Relaxed structures from a DFT study of interstitial N at the Σ11 (113)[1-10] symmetric tilt grain boundary in L12 Al3Sc

They can include metastable forms and reference structures, such as a clean host or a free molecule. Learned potentials proposed many of the starting structures, and made any amorphous part.

A periodic cell (Al132NSc44), relaxed in r2SCAN with the first 24 atoms held:
177
Lattice="11.5587 0 0 -2.8897 9.5839 0 0 0 27.6791" pbc="T T T"
Al 4.335 4.705 0
Al 10.114 4.705 0
Sc 1.445 4.833 0
Sc 7.224 4.833 0
Al 0.033 9.565 0
Al 2.856 9.565 0
Al 5.812 9.565 0
Al 8.636 9.565 0
Al -0.01 2.573 1.354
Al 2.9 2.573 1.354
Al 5.769 2.573 1.354
Al 8.679 2.573 1.354
Al 1.445 7.404 1.386
Al 7.224 7.404 1.386
Sc -1.445 7.397 1.471
Sc 4.335 7.397 1.471
Sc -1.445 7.397 26.208
Sc 4.335 7.397 26.208
Al -0.01 2.573 26.325
Al 2.9 2.573 26.325
Al 5.769 2.573 26.325
Al 8.679 2.573 26.325
Al 1.445 7.404 26.293
Al 7.224 7.404 26.293
Sc 4.334 0.411 2.613
Sc 10.113 0.412 2.614
Al 1.445 0.466 2.557
Al 7.224 0.466 2.556
Al 0.008 5.189 2.552
Al 2.882 5.189 2.552
Al 5.788 5.189 2.552
Al 8.661 5.191 2.552
Sc 1.445 3.049 3.835
Al 4.334 3.049 3.807
Sc 7.224 3.048 3.834
Al 10.113 3.05 3.807
Al 5.782 7.844 3.849
Al 8.666 7.844 3.85
Al 0.003 7.845 3.851
Al 2.887 7.846 3.853
Sc -1.443 5.66 5.037
Al 1.446 5.668 5.049
Sc 4.336 5.66 5.037
Al 7.226 5.667 5.046
Al 0.002 0.875 5.065
Al 2.885 0.875 5.065
Al 5.78 0.876 5.065
Al 8.663 0.874 5.065
Al 0 3.494 6.303
Al 2.891 3.494 6.302
Al 5.78 3.495 6.302
Al 8.673 3.492 6.301
Al -1.446 8.274 6.308
Sc 1.444 8.284 6.307
Al 4.333 8.275 6.311
Sc 7.222 8.279 6.298
Sc 1.445 1.309 7.532
Al 4.333 1.319 7.521
Sc 7.219 1.311 7.53
Al 10.11 1.316 7.519
Al -0.001 6.095 7.532
Al 2.89 6.101 7.531
Al 5.777 6.101 7.531
Al 8.67 6.093 7.528
Al 1.448 3.929 8.785
Sc 4.337 3.933 8.791
Al 7.225 3.925 8.787
Sc 10.117 3.925 8.801
Al 0.002 8.72 8.765
Al 2.886 8.723 8.766
Al 5.785 8.72 8.764
Al 8.664 8.704 8.754
Al -0.019 1.719 9.96
Al 2.878 1.748 9.99
Al 5.775 1.748 9.986
Al 8.657 1.753 9.986
Al -1.448 6.532 10.014
Sc 7.227 6.545 10
Sc 1.439 6.565 10.001
Al 4.333 6.551 10.025
Sc -1.466 9.14 11.195
Sc 4.331 9.188 11.213
Al 0.026 4.397 11.294
Al 2.883 4.436 11.255
Al 5.798 4.41 11.276
Al 8.669 4.396 11.285
Al 1.425 9.146 11.317
Al 7.216 9.121 11.269
Al 1.435 2.162 12.395
Sc 4.298 2.242 12.384
Al 7.221 2.191 12.449
Sc 10.118 2.18 12.363
Al -0.018 6.985 12.481
Al 2.899 7.04 12.481
Al 5.775 7.033 12.48
Al 8.677 7.001 12.488
Al 2.807 0.03 13.838
Al 5.828 0.019 13.839
Al 8.629 0.021 13.837
N 2.698 2.054 13.838
Sc 1.489 4.764 13.838
Sc 7.229 4.755 13.838
Al -1.432 4.861 13.836
Al 4.365 4.989 13.837
Al -2.881 9.575 13.839
Al 7.215 2.19 15.225
Al -0.018 6.986 15.195
Al 2.899 7.038 15.196
Al 5.774 7.032 15.197
Al 8.675 7.002 15.189
Al 1.432 2.162 15.28
Sc 4.295 2.24 15.294
Sc 10.114 2.181 15.313
Al 0.027 4.396 16.382
Al 2.882 4.437 16.423
Al 5.798 4.41 16.401
Al 8.668 4.397 16.392
Al 1.423 9.144 16.358
Al 7.214 9.121 16.407
Sc -1.468 9.14 16.482
Sc 4.329 9.188 16.464
Al -0.021 1.72 17.716
Al 2.876 1.748 17.688
Al 5.773 1.748 17.691
Al 8.656 1.753 17.692
Al -1.448 6.533 17.663
Sc 7.226 6.544 17.677
Sc 1.438 6.564 17.676
Al 4.332 6.551 17.653
Al 1.447 3.929 18.891
Sc 4.336 3.933 18.887
Al 7.224 3.926 18.89
Sc 10.117 3.925 18.876
Al -0.001 8.719 18.912
Al 2.884 8.723 18.912
Al 5.783 8.72 18.913
Al 8.663 8.704 18.924
Sc 1.444 1.309 20.146
Sc 7.218 1.311 20.147
Al -0.003 6.095 20.145
Al 2.889 6.1 20.147
Al 5.776 6.1 20.146
Al 8.669 6.092 20.15
Al 4.333 1.318 20.158
Al 10.109 1.317 20.16
Al -0.001 3.495 21.375
Al 2.891 3.495 21.376
Al 5.779 3.496 21.376
Al 8.672 3.493 21.377
Al -1.448 8.273 21.369
Sc 1.442 8.283 21.371
Al 4.331 8.274 21.367
Sc 7.221 8.279 21.38
Al 0.001 0.875 22.613
Al 2.886 0.875 22.614
Al 5.78 0.876 22.613
Al 8.663 0.875 22.614
Sc -1.444 5.661 22.641
Al 1.445 5.668 22.63
Sc 4.334 5.66 22.641
Al 7.225 5.666 22.632
Sc 1.444 3.049 23.844
Sc 7.223 3.048 23.845
Al 0.002 7.845 23.827
Al 2.888 7.845 23.826
Al 5.78 7.844 23.828
Al 8.666 7.844 23.829
Al 4.333 3.048 23.871
Al 10.112 3.049 23.871
Sc 4.334 0.411 25.065
Sc 10.113 0.412 25.064
Al 1.445 0.467 25.124
Al 7.223 0.467 25.124
Al 0.008 5.189 25.126
Al 2.88 5.19 25.127
Al 5.787 5.189 25.127
Al 8.66 5.19 25.127

A periodic cell (Al132NSc44), relaxed in r2SCAN with the first 24 atoms held:
177
Lattice="11.5587 0 0 -2.8897 9.5839 0 0 0 27.6791" pbc="T T T"
Al 4.335 4.705 0
Al 10.114 4.705 0
Sc 1.445 4.833 0
Sc 7.224 4.833 0
Al 0.033 9.565 0
Al 2.856 9.565 0
Al 5.812 9.565 0
Al 8.636 9.565 0
Al -0.01 2.573 1.354
Al 2.9 2.573 1.354
Al 5.769 2.573 1.354
Al 8.679 2.573 1.354
Al 1.445 7.404 1.386
Al 7.224 7.404 1.386
Sc -1.445 7.397 1.471
Sc 4.335 7.397 1.471
Sc -1.445 7.397 26.208
Sc 4.335 7.397 26.208
Al -0.01 2.573 26.325
Al 2.9 2.573 26.325
Al 5.769 2.573 26.325
Al 8.679 2.573 26.325
Al 1.445 7.404 26.293
Al 7.224 7.404 26.293
Al 0.008 5.19 2.549
Al 2.883 5.19 2.549
Al 5.788 5.189 2.55
Al 8.661 5.19 2.549
Sc 4.334 0.412 2.611
Sc 10.113 0.413 2.612
Al 1.444 0.466 2.554
Al 7.224 0.466 2.554
Sc 1.446 3.049 3.829
Sc 7.224 3.049 3.83
Al 4.335 3.05 3.803
Al 10.114 3.051 3.804
Al 0.003 7.845 3.843
Al 2.888 7.845 3.845
Al 5.783 7.845 3.846
Al 8.665 7.846 3.845
Sc -1.445 5.664 5.03
Al 1.445 5.666 5.039
Sc 4.335 5.661 5.033
Al 7.224 5.668 5.043
Al 0.001 0.879 5.058
Al 2.886 0.877 5.058
Al 5.782 0.877 5.058
Al 8.666 0.879 5.06
Al -0.003 3.495 6.293
Al 2.893 3.492 6.296
Al 5.777 3.495 6.298
Al 8.671 3.498 6.295
Al -1.446 8.278 6.296
Sc 1.444 8.281 6.285
Al 4.336 8.277 6.297
Sc 7.224 8.285 6.294
Sc 1.442 1.311 7.518
Al 4.334 1.312 7.517
Sc 7.226 1.313 7.519
Al 10.113 1.323 7.514
Al -0.001 6.097 7.517
Al 2.891 6.097 7.52
Al 5.777 6.1 7.525
Al 8.668 6.1 7.522
Al 0 8.709 8.738
Al 2.89 8.708 8.739
Al 1.443 3.925 8.77
Sc 4.333 3.926 8.795
Al 7.225 3.932 8.778
Sc 10.113 3.937 8.792
Al 5.783 8.719 8.755
Al 8.663 8.719 8.755
Al 2.876 1.741 9.969
Al 5.792 1.741 9.969
Al -0.001 1.755 9.971
Al 8.668 1.756 9.973
Al -1.446 6.543 10.017
Sc 1.442 6.535 9.972
Al 4.335 6.539 10.016
Sc 7.225 6.554 9.995
Al 1.444 9.127 11.154
Sc -1.463 9.177 11.195
Sc 4.351 9.175 11.198
Al 0.01 4.404 11.277
Al 2.878 4.415 11.271
Al 5.789 4.419 11.273
Al 8.656 4.409 11.278
Al 7.224 9.137 11.26
Al 1.405 2.195 12.439
Sc 4.334 2.188 12.356
Al 7.263 2.195 12.441
Sc 10.114 2.208 12.357
Al -0.015 7.021 12.468
Al 2.901 7.022 12.467
Al 5.773 7.025 12.482
Al 8.676 7.024 12.483
Al 0.001 0.061 13.838
Al 8.665 0.066 13.838
N 4.332 0.741 13.839
Sc 1.451 4.75 13.838
Sc 7.217 4.752 13.839
Al -1.445 4.901 13.838
Al 4.332 4.89 13.836
Al -0.192 9.467 13.838
Al 3.079 9.471 13.838
Al 1.402 2.193 15.234
Al 7.26 2.195 15.237
Al -0.016 7.021 15.208
Al 2.901 7.023 15.209
Al 5.773 7.024 15.194
Al 8.677 7.025 15.194
Sc 4.332 2.189 15.321
Sc 10.11 2.207 15.32
Al 0.011 4.403 16.399
Al 2.877 4.416 16.406
Al 5.79 4.418 16.404
Al 8.656 4.409 16.399
Al 7.223 9.136 16.416
Al 1.443 9.126 16.522
Sc -1.464 9.177 16.481
Sc 4.351 9.175 16.479
Al 2.876 1.741 17.71
Al 5.79 1.742 17.708
Al -0.002 1.756 17.706
Al 8.667 1.755 17.705
Al -1.446 6.543 17.661
Sc 1.442 6.535 17.705
Al 4.335 6.54 17.662
Sc 7.225 6.553 17.682
Al 1.443 3.926 18.908
Sc 4.333 3.927 18.882
Al 7.224 3.932 18.899
Sc 10.114 3.936 18.885
Al -0.001 8.709 18.939
Al 2.889 8.709 18.938
Al 5.782 8.718 18.922
Al 8.662 8.719 18.923
Sc 1.442 1.312 20.16
Al 4.334 1.313 20.162
Sc 7.226 1.314 20.158
Al 10.112 1.323 20.165
Al 0 6.096 20.16
Al 2.891 6.097 20.159
Al 5.777 6.1 20.152
Al 8.668 6.1 20.155
Al -0.003 3.496 21.385
Al 2.892 3.492 21.382
Al 5.777 3.495 21.38
Al 8.67 3.498 21.384
Al -1.447 8.277 21.381
Sc 1.444 8.281 21.394
Al 4.335 8.276 21.38
Sc 7.223 8.284 21.384
Al 0.002 0.878 22.62
Al 2.887 0.878 22.621
Al 5.782 0.878 22.619
Al 8.667 0.879 22.619
Sc -1.446 5.664 22.648
Al 1.445 5.666 22.639
Sc 4.335 5.661 22.645
Al 7.224 5.667 22.635
Sc 1.445 3.049 23.85
Sc 7.224 3.05 23.848
Al 0.002 7.846 23.835
Al 2.888 7.844 23.834
Al 5.782 7.846 23.832
Al 8.665 7.845 23.833
Al 4.335 3.05 23.875
Al 10.114 3.05 23.874
Sc 4.335 0.412 25.067
Sc 10.114 0.412 25.066
Al 1.445 0.467 25.126
Al 7.224 0.467 25.126
Al 0.008 5.189 25.129
Al 2.882 5.19 25.13
Al 5.787 5.189 25.129
Al 8.659 5.19 25.13

A periodic cell (Al132NSc44), relaxed in r2SCAN with the first 24 atoms held:
177
Lattice="11.5587 0 0 -2.8897 9.5839 0 0 0 27.6791" pbc="T T T"
Al 4.335 4.705 0
Al 10.114 4.705 0
Sc 1.445 4.833 0
Sc 7.224 4.833 0
Al 0.033 9.565 0
Al 2.856 9.565 0
Al 5.812 9.565 0
Al 8.636 9.565 0
Al -0.01 2.573 1.354
Al 2.9 2.573 1.354
Al 5.769 2.573 1.354
Al 8.679 2.573 1.354
Al 1.445 7.404 1.386
Al 7.224 7.404 1.386
Sc -1.445 7.397 1.471
Sc 4.335 7.397 1.471
Sc -1.445 7.397 26.208
Sc 4.335 7.397 26.208
Al -0.01 2.573 26.325
Al 2.9 2.573 26.325
Al 5.769 2.573 26.325
Al 8.679 2.573 26.325
Al 1.445 7.404 26.293
Al 7.224 7.404 26.293
Al 8.662 5.192 2.549
Sc 4.334 0.416 2.614
Sc 10.113 0.415 2.615
Al 1.445 0.47 2.556
Al 7.224 0.469 2.555
Al 0.008 5.193 2.551
Al 2.883 5.193 2.551
Al 5.788 5.192 2.551
Sc 1.446 3.057 3.835
Al 4.335 3.056 3.807
Sc 7.224 3.054 3.833
Al 10.114 3.055 3.807
Al 5.781 7.851 3.848
Al 8.667 7.852 3.848
Al 0.003 7.853 3.851
Al 2.888 7.853 3.852
Sc -1.443 5.672 5.033
Al 1.445 5.679 5.049
Sc 4.334 5.67 5.037
Al 7.224 5.677 5.042
Al 0.005 0.886 5.063
Al 2.887 0.886 5.066
Al 5.782 0.885 5.065
Al 8.664 0.885 5.064
Al 0 3.509 6.299
Al 2.891 3.508 6.305
Al 5.777 3.506 6.301
Al 8.671 3.507 6.295
Al -1.442 8.289 6.31
Sc 1.445 8.296 6.304
Al 4.332 8.289 6.312
Sc 7.224 8.293 6.292
Sc 1.448 1.328 7.531
Al 4.334 1.333 7.525
Sc 7.221 1.328 7.532
Al 10.114 1.334 7.514
Al 0.004 6.117 7.534
Al 2.887 6.118 7.537
Al 5.776 6.115 7.523
Al 8.672 6.113 7.519
Al 5.788 8.733 8.748
Al 8.661 8.734 8.749
Sc 4.334 3.944 8.794
Al 7.227 3.945 8.779
Al 1.441 3.956 8.786
Sc 10.112 3.953 8.785
Al 0.001 8.74 8.768
Al 2.89 8.74 8.769
Al 2.888 1.745 9.997
Al 5.78 1.743 9.998
Al -0.004 1.771 9.969
Al 8.675 1.769 9.972
Al -1.445 6.559 10.009
Sc 1.438 6.615 10.024
Al 4.335 6.562 10.005
Sc 7.231 6.57 9.984
Al 2.851 4.465 11.243
Al 5.816 4.459 11.246
Sc -1.491 9.172 11.192
Sc 4.381 9.17 11.195
Al 0.006 4.424 11.267
Al 8.664 4.419 11.269
Al 7.225 9.143 11.259
Al 1.444 9.237 11.545
Sc 4.334 2.344 12.339
Al 1.41 2.195 12.417
Al 7.263 2.191 12.426
Sc 10.118 2.215 12.357
Al -0.057 7.002 12.483
Al 2.941 7.009 12.481
Al 5.79 7.026 12.479
Al 8.665 7.016 12.48
N 4.332 0.553 13.402
Al 11.541 0.047 13.821
Al 8.684 0.051 13.821
Sc 1.453 4.738 13.825
Sc 7.215 4.739 13.83
Al -1.45 4.881 13.84
Al 4.338 4.88 13.862
Al -0.228 9.439 13.874
Al 3.114 9.443 13.875
Sc 4.331 2.058 15.234
Al 1.415 2.161 15.198
Al 7.243 2.164 15.207
Al -0.009 6.976 15.215
Al 2.901 6.972 15.215
Al 5.765 7 15.19
Al 8.676 7.008 15.189
Sc 10.107 2.185 15.312
Al 0.018 4.371 16.389
Al 2.9 4.351 16.38
Al 5.767 4.359 16.377
Al 8.647 4.383 16.389
Al 7.221 9.115 16.41
Al 1.443 9.076 16.513
Sc -1.448 9.159 16.467
Sc 4.335 9.156 16.466
Al 4.334 6.51 17.65
Al 0.003 1.73 17.692
Al 2.892 1.723 17.685
Al 5.774 1.727 17.683
Al 8.659 1.732 17.691
Al -1.447 6.519 17.653
Sc 1.447 6.495 17.7
Sc 7.22 6.525 17.669
Al 1.447 3.898 18.895
Sc 4.333 3.91 18.882
Al 7.219 3.907 18.884
Sc 10.113 3.913 18.872
Al 0 8.688 18.926
Al 2.887 8.689 18.925
Al 5.781 8.698 18.911
Al 8.664 8.698 18.911
Sc 1.445 1.293 20.148
Al 4.334 1.299 20.15
Sc 7.223 1.297 20.146
Al 5.777 6.082 20.145
Al 8.666 6.082 20.145
Al 10.112 1.304 20.154
Al -0.002 6.078 20.151
Al 2.892 6.079 20.153
Al -0.002 3.481 21.376
Al 2.892 3.478 21.378
Al 5.777 3.481 21.375
Al 8.669 3.483 21.374
Al -1.448 8.262 21.372
Sc 1.443 8.268 21.383
Al 4.335 8.263 21.373
Sc 7.223 8.271 21.377
Al 0.002 0.868 22.612
Al 2.886 0.867 22.613
Al 5.782 0.867 22.613
Al 8.666 0.869 22.611
Sc -1.446 5.652 22.64
Al 1.445 5.655 22.633
Sc 4.335 5.651 22.64
Al 7.224 5.657 22.629
Sc 1.444 3.041 23.847
Sc 7.224 3.042 23.845
Al 0.003 7.837 23.83
Al 2.887 7.836 23.83
Al 5.782 7.839 23.828
Al 8.665 7.838 23.829
Al 4.335 3.043 23.871
Al 10.113 3.043 23.869
Sc 4.335 0.408 25.064
Sc 10.114 0.409 25.063
Al 1.445 0.463 25.123
Al 7.224 0.463 25.122
Al 0.008 5.186 25.126
Al 2.881 5.187 25.127
Al 5.788 5.186 25.126
Al 8.659 5.188 25.126

A periodic cell (Al132NSc44), relaxed in r2SCAN with the first 24 atoms held:
177
Lattice="11.5587 0 0 -2.8897 9.5839 0 0 0 27.6791" pbc="T T T"
Al 4.335 4.705 0
Al 10.114 4.705 0
Sc 1.445 4.833 0
Sc 7.224 4.833 0
Al 0.033 9.565 0
Al 2.856 9.565 0
Al 5.812 9.565 0
Al 8.636 9.565 0
Al -0.01 2.573 1.354
Al 2.9 2.573 1.354
Al 5.769 2.573 1.354
Al 8.679 2.573 1.354
Al 1.445 7.404 1.386
Al 7.224 7.404 1.386
Sc -1.445 7.397 1.471
Sc 4.335 7.397 1.471
Sc -1.445 7.397 26.208
Sc 4.335 7.397 26.208
Al -0.01 2.573 26.325
Al 2.9 2.573 26.325
Al 5.769 2.573 26.325
Al 8.679 2.573 26.325
Al 1.445 7.404 26.293
Al 7.224 7.404 26.293
Sc 4.35 0.412 2.615
Sc 10.13 0.413 2.615
Al 1.46 0.467 2.558
Al 7.239 0.466 2.558
Al 0.023 5.192 2.551
Al 2.897 5.19 2.553
Al 5.802 5.191 2.551
Al 8.677 5.189 2.552
Sc 7.248 3.049 3.832
Sc 1.469 3.05 3.835
Al 4.358 3.05 3.808
Al 10.138 3.051 3.809
Al 5.804 7.846 3.849
Al 0.026 7.847 3.85
Al 2.909 7.846 3.853
Al 8.689 7.847 3.852
Sc -1.409 5.665 5.036
Al 1.478 5.671 5.048
Sc 4.368 5.662 5.037
Al 7.259 5.669 5.046
Al 0.038 0.879 5.068
Al 2.92 0.878 5.069
Al 5.816 0.876 5.066
Al 8.699 0.877 5.065
Al 0.047 3.498 6.302
Al 2.935 3.496 6.302
Al 5.824 3.495 6.298
Al 8.717 3.496 6.3
Al -1.401 8.278 6.313
Sc 1.486 8.286 6.308
Al 4.376 8.276 6.309
Sc 7.265 8.285 6.301
Sc 1.506 1.317 7.539
Al 4.39 1.319 7.53
Sc 7.278 1.311 7.529
Al 10.174 1.322 7.516
Al 0.051 6.104 7.535
Al 2.94 6.099 7.535
Al 5.831 6.098 7.526
Al 8.725 6.102 7.528
Al 1.515 3.929 8.792
Sc 4.398 3.931 8.784
Al 7.294 3.926 8.779
Sc 10.188 3.935 8.791
Al 0.061 8.722 8.777
Al 2.939 8.718 8.771
Al 5.838 8.716 8.761
Al 8.722 8.722 8.768
Al 8.758 1.74 9.972
Al 0.089 1.757 9.979
Al 2.974 1.762 10.025
Al 5.857 1.752 9.98
Al -1.377 6.549 10.021
Sc 1.508 6.546 10.014
Al 4.4 6.538 10.019
Sc 7.289 6.55 9.994
Al 5.878 4.412 11.232
Sc -1.397 9.186 11.22
Sc 4.392 9.163 11.204
Al 0.101 4.406 11.279
Al 2.996 4.395 11.322
Al 8.763 4.41 11.266
Al 1.501 9.146 11.301
Al 7.288 9.129 11.269
Al 7.417 2.18 12.352
Sc 10.267 2.196 12.365
Al 1.604 2.191 12.468
Sc 4.547 2.235 12.456
Al 0.031 7.03 12.487
Al 2.931 7.026 12.491
Al 5.824 7.018 12.481
Al 8.734 7.011 12.477
Al 0.026 0.015 13.84
Al 2.849 0.013 13.831
Al 8.636 0.004 13.807
Sc 1.476 4.776 13.846
Sc 7.237 4.757 13.794
Al -1.423 4.893 13.819
Al 2.918 9.561 13.829
Al 4.37 4.907 13.86
N 5.564 3.555 14.654
Al 6.984 2.192 15.049
Al 1.265 2.188 15.208
Al -0.055 7.005 15.197
Al 2.873 7.014 15.206
Al 8.637 7.033 15.178
Al 5.718 7.051 15.188
Sc 9.921 2.212 15.288
Sc 4.141 2.151 15.382
Al -0.078 4.399 16.381
Al 2.756 4.404 16.442
Al 5.673 4.414 16.41
Al 8.582 4.413 16.404
Al 1.378 9.094 16.422
Al 7.157 9.141 16.389
Sc 4.265 9.215 16.438
Sc -1.498 9.186 16.456
Al -1.513 6.541 17.644
Al 4.26 6.545 17.629
Al -0.09 1.749 17.679
Al 2.768 1.736 17.749
Al 5.709 1.739 17.712
Al 8.578 1.764 17.703
Sc 1.377 6.541 17.685
Sc 7.162 6.542 17.655
Al 1.369 3.926 18.905
Sc 4.266 3.917 18.883
Al 7.163 3.917 18.892
Sc 10.044 3.93 18.88
Al -0.064 8.709 18.918
Al 2.83 8.714 18.909
Al 5.722 8.716 18.898
Al 8.605 8.715 18.903
Sc 7.168 1.309 20.146
Al 10.052 1.314 20.145
Al -0.061 6.098 20.149
Al 2.84 6.096 20.142
Al 5.725 6.089 20.127
Al 8.619 6.096 20.14
Sc 1.379 1.307 20.16
Al 4.274 1.312 20.16
Al -0.054 3.492 21.38
Al 2.844 3.491 21.38
Al 5.734 3.49 21.378
Al 8.623 3.494 21.378
Al -1.491 8.27 21.37
Sc 1.402 8.279 21.375
Al 4.291 8.273 21.363
Sc 7.177 8.274 21.369
Al -0.035 0.872 22.615
Al 2.854 0.874 22.616
Al 5.749 0.873 22.614
Al 8.632 0.875 22.61
Sc -1.48 5.66 22.643
Al 1.41 5.666 22.632
Sc 4.301 5.661 22.633
Al 7.191 5.662 22.628
Sc 1.42 3.048 23.846
Sc 7.201 3.047 23.847
Al -0.02 7.844 23.827
Al 2.866 7.844 23.827
Al 5.758 7.842 23.822
Al 8.642 7.842 23.828
Al 4.311 3.049 23.871
Al 10.089 3.049 23.872
Sc 4.319 0.411 25.066
Sc 10.096 0.41 25.063
Al 1.429 0.466 25.124
Al 7.208 0.465 25.121
Al -0.006 5.188 25.127
Al 2.866 5.191 25.127
Al 5.773 5.188 25.125
Al 8.645 5.191 25.127

A periodic cell (Al132NSc44), relaxed in r2SCAN with the first 24 atoms held:
177
Lattice="11.5587 0 0 -2.8897 9.5839 0 0 0 27.6791" pbc="T T T"
Al 4.335 4.705 0
Al 10.114 4.705 0
Sc 1.445 4.833 0
Sc 7.224 4.833 0
Al 0.033 9.565 0
Al 2.856 9.565 0
Al 5.812 9.565 0
Al 8.636 9.565 0
Al -0.01 2.573 1.354
Al 2.9 2.573 1.354
Al 5.769 2.573 1.354
Al 8.679 2.573 1.354
Al 1.445 7.404 1.386
Al 7.224 7.404 1.386
Sc -1.445 7.397 1.471
Sc 4.335 7.397 1.471
Sc -1.445 7.397 26.208
Sc 4.335 7.397 26.208
Al -0.01 2.573 26.325
Al 2.9 2.573 26.325
Al 5.769 2.573 26.325
Al 8.679 2.573 26.325
Al 1.445 7.404 26.293
Al 7.224 7.404 26.293
Al 0.009 5.19 2.548
Al 2.884 5.189 2.549
Al 5.787 5.189 2.55
Al 8.661 5.191 2.549
Sc 4.334 0.411 2.61
Sc 10.114 0.412 2.612
Al 1.446 0.465 2.555
Al 7.225 0.466 2.553
Sc 1.445 3.048 3.828
Al 4.335 3.049 3.801
Sc 7.227 3.047 3.828
Al 10.115 3.05 3.803
Al 0.004 7.846 3.847
Al 2.888 7.845 3.848
Al 5.783 7.844 3.848
Al 8.666 7.846 3.849
Sc -1.444 5.662 5.03
Al 1.445 5.667 5.043
Sc 4.336 5.66 5.034
Al 7.226 5.667 5.041
Al 0.002 0.878 5.062
Al 2.885 0.874 5.059
Al 5.783 0.874 5.06
Al 8.668 0.875 5.061
Al 0 3.496 6.293
Al 2.891 3.489 6.284
Al 5.782 3.49 6.287
Al 8.676 3.492 6.291
Al -1.444 8.279 6.302
Sc 1.445 8.281 6.297
Al 4.336 8.275 6.303
Sc 7.224 8.283 6.301
Sc 1.448 1.315 7.526
Al 4.337 1.313 7.511
Sc 7.232 1.304 7.521
Al 10.117 1.321 7.52
Al -0.006 6.103 7.523
Al 2.887 6.098 7.52
Al 5.774 6.099 7.522
Al 8.672 6.098 7.519
Sc 4.323 3.923 8.748
Al 1.442 3.931 8.773
Al 7.224 3.919 8.759
Sc 10.114 3.939 8.787
Al 0.003 8.721 8.759
Al 2.891 8.708 8.757
Al 5.785 8.718 8.766
Al 8.67 8.725 8.762
Al 5.784 1.747 9.959
Al 0.003 1.761 9.977
Al 2.885 1.761 9.977
Al 8.668 1.757 9.978
Sc 1.44 6.546 9.988
Al 4.335 6.526 10.041
Sc 7.232 6.544 9.974
Al -1.444 6.553 10.02
Al 5.815 4.324 11.172
Sc -1.443 9.202 11.21
Sc 4.327 9.191 11.21
Al 0.017 4.412 11.271
Al 2.903 4.405 11.284
Al 8.664 4.419 11.279
Al 1.434 9.129 11.253
Al 7.242 9.149 11.279
Al 1.45 2.201 12.449
Sc 4.348 2.169 12.355
Sc 10.122 2.224 12.362
Al 5.788 7.091 12.38
Al 7.237 2.185 12.45
Al -0.03 7.029 12.477
Al 2.832 7.041 12.481
Al 8.684 7.042 12.479
Al 0.016 0.024 13.839
Al 2.85 0.025 13.837
Al 5.837 0.014 13.839
Al 8.656 0.058 13.838
Al 4.24 4.7 13.838
Sc 1.417 4.785 13.839
Sc 7.216 4.751 13.839
Al -1.441 4.899 13.836
N 5.524 6.018 13.839
Al 1.442 2.2 15.226
Al 7.229 2.183 15.225
Al -0.033 7.028 15.199
Al 2.831 7.04 15.196
Al 8.683 7.043 15.198
Sc 4.341 2.169 15.322
Sc 10.113 2.224 15.316
Al 5.786 7.09 15.297
Al 0.015 4.411 16.406
Al 2.898 4.405 16.394
Al 8.659 4.42 16.4
Al 1.432 9.127 16.423
Al 7.238 9.148 16.396
Al 5.811 4.322 16.504
Sc -1.446 9.202 16.467
Sc 4.324 9.191 16.467
Al 4.332 6.526 17.637
Al 5.779 1.746 17.718
Al -0.002 1.761 17.699
Al 2.882 1.761 17.701
Al 8.665 1.756 17.701
Sc 1.437 6.545 17.689
Sc 7.229 6.543 17.703
Al -1.447 6.552 17.658
Al 1.438 3.93 18.905
Sc 4.32 3.923 18.929
Al 7.221 3.918 18.918
Sc 10.111 3.938 18.89
Al -0.001 8.72 18.918
Al 2.887 8.708 18.92
Al 5.78 8.716 18.911
Al 8.667 8.724 18.916
Sc 1.445 1.314 20.151
Al 4.335 1.313 20.166
Sc 7.228 1.304 20.156
Al 10.114 1.321 20.158
Al -0.008 6.102 20.155
Al 2.884 6.097 20.158
Al 5.771 6.098 20.155
Al 8.669 6.097 20.159
Al -0.003 3.495 21.384
Al 2.889 3.489 21.394
Al 5.779 3.489 21.39
Al 8.674 3.491 21.387
Al -1.448 8.278 21.375
Sc 1.442 8.28 21.381
Al 4.333 8.273 21.375
Sc 7.221 8.282 21.377
Al 0.001 0.877 22.616
Al 2.884 0.875 22.62
Al 5.782 0.874 22.619
Al 8.667 0.875 22.618
Sc -1.447 5.662 22.648
Al 1.442 5.666 22.636
Sc 4.333 5.659 22.644
Al 7.224 5.667 22.637
Al 0.001 7.846 23.831
Al 2.887 7.845 23.83
Al 5.781 7.845 23.829
Al 8.666 7.845 23.83
Sc 1.443 3.048 23.851
Al 4.333 3.048 23.878
Sc 7.225 3.047 23.85
Al 10.114 3.05 23.876
Sc 4.334 0.41 25.068
Sc 10.114 0.411 25.066
Al 1.445 0.466 25.125
Al 7.224 0.466 25.126
Al 0.007 5.188 25.13
Al 2.881 5.191 25.13
Al 5.787 5.189 25.129
Al 8.659 5.191 25.129
